Relaxed surfaces of ZrCuSn (P63/mmc)

Miller indices refer to the conventional cell with roughly a = 4.5 Å, c = 6.1 Å. A slab's termination, or an adsorbate's site, needn't be the most stable one. Unless it was free, the lattice is the bulk crystal's, which may come from another functional.

A (10-12) slab (10 Cu, 10 Sn and 10 Zr atoms), relaxed in r2SCAN with the first 6 atoms held:
30
Lattice="4.4518 0 0 0 10.0868 0 0 0 25.7706" pbc="T T F"
Cu 0 1.311 12.471
Sn 2.226 6.354 12.471
Zr 2.226 3.341 12.885
Zr 0 8.385 12.885
Sn 2.226 0.328 13.3
Cu 0 5.372 13.3
Sn 2.226 2.071 7.322
Zr 0 4.12 7.948
Cu 0 7.562 7.925
Sn 2.226 6.161 8.013
Zr 2.226 9.249 7.965
Cu 0 1.454 8.63
Sn 0 9.303 9.969
Cu 2.226 4.53 10.149
Zr 2.226 1.232 10.386
Zr 0 6.249 10.371
Sn 0 3.28 10.806
Cu 2.226 8.5 11.018
Cu 2.226 8.269 14.753
Sn 0 3.402 14.965
Zr 0 0.433 15.4
Zr 2.226 5.45 15.385
Cu 2.226 2.152 15.622
Sn 0 7.466 15.802
Cu 0 5.229 17.14
Sn 2.226 0.521 17.757
Zr 0 2.562 17.823
Zr 2.226 7.52 17.805
Cu 0 9.208 17.845
Sn 2.226 4.612 18.448

A (0001) slab (8 Cu, 8 Sn and 8 Zr atoms), relaxed in r2SCAN with the first 10 atoms held:
24
Lattice="4.4518 0 0 0 7.7108 0 0 0 28.0057" pbc="T T F"
Cu 2.226 1.285 12.377
Sn 0 2.57 12.377
Cu 0 5.141 12.377
Sn 2.226 6.426 12.377
Zr 0 0 14.003
Zr 2.226 3.855 14.003
Sn 2.226 1.285 15.629
Cu 0 2.57 15.629
Sn 0 5.141 15.629
Cu 2.226 6.426 15.629
Zr 0 7.617 7.778
Sn 0 5.042 8.821
Sn 2.226 1.365 8.869
Cu 2.226 6.427 9.508
Cu 0 2.55 9.577
Zr 2.226 3.885 10.684
Zr 0 7.692 10.709
Zr 2.226 3.874 17.297
Zr 0 7.681 17.322
Cu 2.226 1.306 18.429
Cu 0 5.139 18.497
Sn 0 2.49 19.137
Sn 2.226 6.524 19.185
Zr 2.226 3.949 20.228

A (10-13) slab (24 Cu, 24 Sn and 24 Zr atoms), relaxed in r2SCAN with the first 30 atoms held:
72
Lattice="8.9036 0 0 2.2259 13.2689 0 0 0 26.3367" pbc="T T F"
Sn 2.226 5.104 11.121
Sn 6.678 5.104 11.121
Zr 2.226 8.141 11.279
Zr 6.678 8.141 11.279
Sn 2.226 11.178 11.436
Sn 6.678 11.178 11.436
Cu 4.452 10.058 12.066
Cu 8.904 10.058 12.066
Zr 4.452 13.095 12.224
Zr 8.904 13.095 12.224
Cu 2.226 2.863 12.381
Cu 6.678 2.863 12.381
Sn 4.452 1.743 13.011
Sn 8.904 1.743 13.011
Zr 4.452 4.78 13.168
Zr 8.904 4.78 13.168
Sn 4.452 7.818 13.326
Sn 8.904 7.818 13.326
Cu 2.226 6.697 13.956
Cu 6.678 6.697 13.956
Zr 2.226 9.734 14.113
Zr 6.678 9.734 14.113
Cu 2.226 12.772 14.271
Cu 6.678 12.772 14.271
Sn 4.452 11.651 14.9
Sn 8.904 11.651 14.9
Zr 2.226 1.42 15.058
Zr 6.678 1.42 15.058
Sn 2.226 4.457 15.215
Sn 6.678 4.457 15.215
Sn 8.903 4.55 7.427
Zr 8.904 1.683 7.726
Sn 4.453 4.777 7.75
Zr 2.132 6.465 8.496
Zr 6.774 6.467 8.498
Cu 2.199 3.675 8.649
Cu 6.706 3.675 8.65
Sn 8.904 8.482 8.945
Sn 4.452 8.45 9.02
Cu 2.226 9.877 9.012
Cu 6.676 9.868 9.049
Sn 2.314 1.128 9.293
Sn 6.59 1.132 9.294
Zr 4.424 11.438 9.427
Zr 8.93 11.444 9.436
Zr 4.452 3.135 10.279
Zr 8.905 3.152 10.298
Cu 4.451 6.187 10.319
Cu 4.452 0.335 10.514
Cu 8.904 0.367 10.488
Cu 8.905 6.467 10.736
Cu 4.451 3.094 15.601
Cu 4.451 9.194 15.848
Cu 8.903 9.226 15.822
Cu 8.904 3.374 16.018
Zr 4.451 6.409 16.039
Zr 8.904 6.425 16.058
Zr 2.253 11.392 16.91
Zr 6.651 11.386 16.901
Sn 2.138 8.433 17.044
Sn 6.765 8.428 17.042
Sn 8.904 1.111 17.317
Cu 4.452 12.953 17.325
Cu 8.905 12.961 17.287
Sn 4.452 1.078 17.392
Cu 2.253 5.886 17.688
Cu 6.65 5.886 17.687
Zr 2.32 3.096 17.841
Zr 6.582 3.093 17.839
Sn 8.902 4.784 18.587
Zr 4.451 7.878 18.611
Sn 4.452 5.011 18.91

A (11-24) slab (16 Cu, 16 Sn and 16 Zr atoms), relaxed in r2SCAN with the first 24 atoms held:
48
Lattice="7.7108 0 0 0 11.0255 0 0 0 24.1899" pbc="T T F"
Zr 0 0.24 10.126
Sn 1.285 2.997 10.126
Cu 6.426 2.997 10.126
Zr 0 5.753 10.126
Cu 1.285 8.509 10.126
Sn 6.426 8.509 10.126
Cu 2.57 1.199 11.439
Sn 5.141 1.199 11.439
Zr 3.855 3.956 11.439
Sn 2.57 6.712 11.439
Cu 5.141 6.712 11.439
Zr 3.855 9.468 11.439
Zr 0 2.158 12.751
Cu 1.285 4.914 12.751
Sn 6.426 4.914 12.751
Zr 0 7.671 12.751
Sn 1.285 10.427 12.751
Cu 6.426 10.427 12.751
Zr 3.855 0.36 14.064
Sn 2.57 3.117 14.064
Cu 5.141 3.117 14.064
Zr 3.855 5.873 14.064
Cu 2.57 8.63 14.064
Sn 5.141 8.63 14.064
Sn 6.47 1.038 7.325
Sn 1.241 6.551 7.325
Zr 7.617 3.82 7.644
Zr 0.094 9.333 7.644
Cu 1.308 1.421 7.965
Cu 6.403 6.933 7.965
Sn 5.061 4.795 8.594
Sn 2.65 10.308 8.594
Zr 3.963 2.044 8.761
Zr 3.748 7.556 8.761
Cu 2.523 5.034 9.076
Cu 5.187 10.546 9.076
Cu 1.332 1.08 15.114
Cu 6.379 6.593 15.114
Zr 7.603 4.07 15.429
Zr 0.107 9.583 15.429
Sn 6.505 1.318 15.596
Sn 1.206 6.831 15.596
Cu 2.547 4.693 16.225
Cu 5.163 10.206 16.225
Zr 3.949 2.293 16.545
Zr 3.762 7.806 16.545
Sn 5.096 5.076 16.865
Sn 2.614 10.588 16.865
